Relaxed structures from a DFT study of the (701)[010] symmetric tilt grain boundary in β-Sn

They can include metastable forms and reference structures, such as a clean host or a free molecule. Learned potentials proposed many of the starting structures, and made any amorphous part.

One form of the boundary (Sn80), relaxed in r2SCAN:
80
Lattice="5.8834 0 0 2.9417 11.5415 0 0 0 32.7979" pbc="T T T"
Sn 5.883 8.828 0.519
Sn 2.942 9.633 0.566
Sn 2.942 0.422 1.14
Sn 5.883 1.098 1.511
Sn 2.942 3.452 2.126
Sn 5.883 4.217 2.273
Sn 2.942 6.525 2.884
Sn 5.883 7.244 3.064
Sn 2.942 9.646 3.625
Sn 5.883 10.359 3.774
Sn 5.883 1.134 4.542
Sn 2.942 1.863 4.713
Sn 5.883 4.272 5.326
Sn 2.942 4.935 5.603
Sn 5.883 7.287 6.116
Sn 2.942 8.001 6.151
Sn 5.883 10.486 6.788
Sn 2.942 11.103 7.231
Sn 2.942 1.855 7.827
Sn 5.883 2.591 7.797
Sn 2.942 5.401 8.575
Sn 5.883 5.946 9.02
Sn 2.942 8.422 9.184
Sn 5.883 8.992 9.374
Sn 2.942 0.316 10.489
Sn 5.883 3.093 10.728
Sn 2.942 3.481 10.881
Sn 5.883 0.163 11.289
Sn 5.883 6.007 12.098
Sn 2.942 8.799 12.203
Sn 5.883 9.095 12.501
Sn 2.942 5.843 12.823
Sn 5.883 3.428 13.816
Sn 2.942 2.768 13.887
Sn 5.883 0.319 14.302
Sn 5.883 11.342 14.5
Sn 2.942 8.878 15.311
Sn 5.883 8.083 15.488
Sn 2.942 5.774 15.863
Sn 5.883 5.137 16.251
Sn 2.942 2.713 16.918
Sn 5.883 1.908 16.965
Sn 5.883 11.12 17.539
Sn 2.942 10.443 17.91
Sn 5.883 8.089 18.525
Sn 2.942 7.324 18.672
Sn 5.883 5.016 19.283
Sn 2.942 4.298 19.463
Sn 5.883 1.896 20.024
Sn 2.942 1.182 20.173
Sn 2.942 10.407 20.941
Sn 5.883 9.679 21.112
Sn 2.942 7.269 21.725
Sn 5.883 6.607 22.002
Sn 2.942 4.255 22.515
Sn 5.883 3.541 22.55
Sn 2.942 1.056 23.187
Sn 5.883 0.439 23.63
Sn 2.942 8.95 24.196
Sn 5.883 9.686 24.226
Sn 5.883 6.141 24.974
Sn 2.942 5.595 25.419
Sn 5.883 3.12 25.583
Sn 2.942 2.55 25.773
Sn 5.883 11.225 26.888
Sn 2.942 8.448 27.126
Sn 5.883 8.06 27.28
Sn 2.942 11.378 27.688
Sn 2.942 5.534 28.497
Sn 5.883 2.742 28.602
Sn 2.942 2.447 28.9
Sn 5.883 5.698 29.222
Sn 2.942 8.113 30.215
Sn 5.883 8.774 30.286
Sn 2.942 11.222 30.701
Sn 2.942 0.2 30.899
Sn 5.883 2.663 31.71
Sn 2.942 3.459 31.887
Sn 5.883 5.768 32.262
Sn 2.942 6.405 32.65

One form of the boundary (Sn72), relaxed in r2SCAN:
72
Lattice="5.8834 0 0 2.9417 11.5415 0 0 0 29.715" pbc="T T T"
Sn 4.413 9.117 0.078
Sn 7.354 11.529 0.793
Sn 1.471 0.799 0.901
Sn 4.413 3.121 1.359
Sn 1.471 3.752 1.797
Sn 4.413 6.148 2.443
Sn 7.354 6.962 2.572
Sn 4.413 9.234 3.146
Sn 7.354 9.975 3.41
Sn 1.471 0.787 3.929
Sn 4.413 1.546 4.072
Sn 1.471 3.853 4.83
Sn 4.413 4.578 5.02
Sn 7.354 6.924 5.683
Sn 4.413 7.639 5.901
Sn 7.354 9.959 6.448
Sn 4.413 10.696 6.468
Sn 4.413 1.617 7.082
Sn 1.471 2.253 7.509
Sn 4.413 4.498 8.171
Sn 1.471 5.256 8.174
Sn 4.413 8.067 8.89
Sn 7.354 8.651 9.385
Sn 4.413 11.087 9.522
Sn 4.413 0.163 9.664
Sn 4.413 3.006 10.873
Sn 7.354 5.779 11.093
Sn 4.413 6.185 11.232
Sn 1.471 2.869 11.696
Sn 7.354 8.721 12.481
Sn 4.413 11.452 12.521
Sn 4.413 0.311 12.792
Sn 4.413 8.512 13.188
Sn 7.354 6.103 14.187
Sn 4.413 5.382 14.266
Sn 1.471 3.031 14.707
Sn 4.413 2.424 14.936
Sn 1.471 0.013 15.65
Sn 7.354 10.742 15.758
Sn 4.413 8.421 16.216
Sn 7.354 7.789 16.654
Sn 4.413 5.394 17.3
Sn 1.471 4.579 17.429
Sn 4.413 2.307 18.003
Sn 1.471 1.566 18.267
Sn 7.354 10.754 18.787
Sn 4.413 9.995 18.929
Sn 7.354 7.689 19.688
Sn 4.413 6.963 19.878
Sn 1.471 4.618 20.541
Sn 4.413 3.903 20.759
Sn 4.413 0.846 21.325
Sn 1.471 1.582 21.305
Sn 4.413 9.925 21.939
Sn 7.354 9.288 22.367
Sn 7.354 6.285 23.032
Sn 4.413 7.044 23.029
Sn 4.413 3.474 23.748
Sn 1.471 2.891 24.242
Sn 4.413 0.454 24.379
Sn 4.413 11.378 24.521
Sn 4.413 8.535 25.73
Sn 1.471 5.762 25.951
Sn 4.413 5.357 26.09
Sn 7.354 8.672 26.553
Sn 1.471 2.821 27.338
Sn 4.413 0.089 27.379
Sn 4.413 11.23 27.65
Sn 4.413 3.029 28.046
Sn 1.471 5.439 29.045
Sn 4.413 6.16 29.124
Sn 7.354 8.511 29.564

One form of the boundary (Sn72), relaxed in r2SCAN:
72
Lattice="5.8834 0 0 2.9417 11.5415 0 0 0 29.7201" pbc="T T T"
Sn 2.942 9.522 0.157
Sn 2.942 0.377 0.803
Sn 5.883 1.192 0.933
Sn 2.942 3.465 1.507
Sn 5.883 4.205 1.771
Sn 2.942 6.559 2.29
Sn 5.883 7.319 2.432
Sn 2.942 9.627 3.189
Sn 5.883 10.351 3.383
Sn 5.883 1.154 4.046
Sn 2.942 1.871 4.262
Sn 5.883 4.191 4.809
Sn 2.942 4.928 4.83
Sn 5.883 7.389 5.442
Sn 2.942 8.028 5.866
Sn 5.883 10.269 6.534
Sn 2.942 11.03 6.537
Sn 2.942 2.3 7.252
Sn 5.883 2.886 7.747
Sn 2.942 5.319 7.885
Sn 5.883 5.94 8.026
Sn 5.883 8.779 9.238
Sn 5.883 0.011 9.455
Sn 2.942 0.418 9.595
Sn 2.942 8.643 10.062
Sn 5.883 2.95 10.842
Sn 2.942 5.684 10.883
Sn 5.883 6.082 11.157
Sn 2.942 2.745 11.551
Sn 5.883 0.333 12.55
Sn 5.883 11.154 12.628
Sn 2.942 8.802 13.072
Sn 5.883 8.196 13.299
Sn 2.942 5.783 14.014
Sn 5.883 4.973 14.122
Sn 2.942 2.65 14.579
Sn 5.883 2.019 15.017
Sn 5.883 11.164 15.663
Sn 2.942 10.35 15.793
Sn 5.883 8.077 16.367
Sn 2.942 7.336 16.631
Sn 5.883 4.983 17.15
Sn 2.942 4.223 17.292
Sn 5.883 1.914 18.049
Sn 2.942 1.19 18.243
Sn 2.942 10.387 18.906
Sn 5.883 9.671 19.122
Sn 5.883 6.614 19.69
Sn 2.942 7.351 19.669
Sn 2.942 4.152 20.302
Sn 5.883 3.513 20.726
Sn 5.883 0.512 21.397
Sn 2.942 1.272 21.394
Sn 5.883 9.241 22.112
Sn 2.942 8.656 22.607
Sn 5.883 6.223 22.745
Sn 2.942 5.601 22.886
Sn 2.942 2.762 24.098
Sn 2.942 11.531 24.315
Sn 5.883 11.124 24.455
Sn 5.883 2.898 24.922
Sn 5.883 5.857 25.743
Sn 2.942 8.591 25.702
Sn 2.942 5.459 26.017
Sn 5.883 8.797 26.411
Sn 2.942 11.209 27.41
Sn 2.942 0.387 27.488
Sn 5.883 2.74 27.932
Sn 2.942 3.345 28.159
Sn 5.883 5.758 28.874
Sn 2.942 6.568 28.982
Sn 5.883 8.892 29.439

The cleaved cell (Sn80), relaxed in r2SCAN with forces of up to 0.12 eV/Å left:
80
Lattice="5.8834 0 0 2.9417 11.5415 0 0 0 45.7983" pbc="T T F"
Sn 2.944 9.635 7.13
Sn 5.886 9.403 7.652
Sn 2.944 6.686 7.918
Sn 5.886 6.334 8.01
Sn 5.886 3.365 8.259
Sn 2.944 3.362 9.005
Sn 5.886 0.465 9.136
Sn 2.944 0.213 9.547
Sn 2.944 8.919 10.142
Sn 5.886 8.293 10.554
Sn 5.886 5.027 10.899
Sn 2.944 5.828 10.966
Sn 5.886 1.942 11.849
Sn 2.944 2.579 11.935
Sn 5.886 11.067 12.51
Sn 2.944 10.462 12.939
Sn 2.944 7.429 13.625
Sn 5.886 7.933 13.567
Sn 5.886 4.966 14.3
Sn 2.944 4.333 14.377
Sn 5.886 1.825 14.904
Sn 2.944 1.243 15.162
Sn 2.944 10.39 15.948
Sn 5.886 9.676 16.029
Sn 2.944 7.253 16.703
Sn 5.886 6.625 16.931
Sn 5.886 3.496 17.434
Sn 2.944 4.212 17.481
Sn 2.944 1.009 18.18
Sn 5.886 0.396 18.583
Sn 2.944 8.921 19.196
Sn 5.886 9.653 19.237
Sn 5.886 6.087 19.902
Sn 2.944 5.591 20.396
Sn 5.886 3.072 20.534
Sn 2.944 2.543 20.719
Sn 5.886 11.227 21.885
Sn 2.944 8.436 22.111
Sn 5.886 8.034 22.203
Sn 2.944 11.349 22.701
Sn 2.944 5.462 23.462
Sn 5.886 2.73 23.552
Sn 2.944 2.369 23.849
Sn 5.886 5.689 24.186
Sn 2.944 8.05 25.195
Sn 5.886 8.755 25.216
Sn 2.944 11.141 25.681
Sn 2.944 0.173 25.941
Sn 5.886 2.592 26.638
Sn 2.944 3.359 26.851
Sn 5.886 5.702 27.217
Sn 2.944 6.326 27.607
Sn 5.886 8.74 28.287
Sn 2.944 9.557 28.365
Sn 2.944 0.261 29.034
Sn 5.886 1.021 29.259
Sn 2.944 3.37 29.894
Sn 5.886 4.152 29.943
Sn 2.944 6.453 30.629
Sn 5.886 7.153 30.833
Sn 2.944 9.547 31.476
Sn 5.886 10.238 31.712
Sn 5.886 1.103 32.309
Sn 2.944 1.709 32.398
Sn 5.886 4.182 32.956
Sn 2.944 4.823 33.388
Sn 5.886 7.16 33.875
Sn 2.944 7.862 33.964
Sn 5.886 10.259 34.962
Sn 2.944 11.04 34.963
Sn 2.944 1.866 35.48
Sn 5.886 2.667 35.66
Sn 2.944 5.406 36.352
Sn 5.886 5.759 36.661
Sn 2.944 8.478 36.905
Sn 5.886 8.677 37.563
Sn 5.886 0.455 37.902
Sn 2.944 0.079 38.067
Sn 2.944 3.107 38.335
Sn 5.886 3.476 38.668
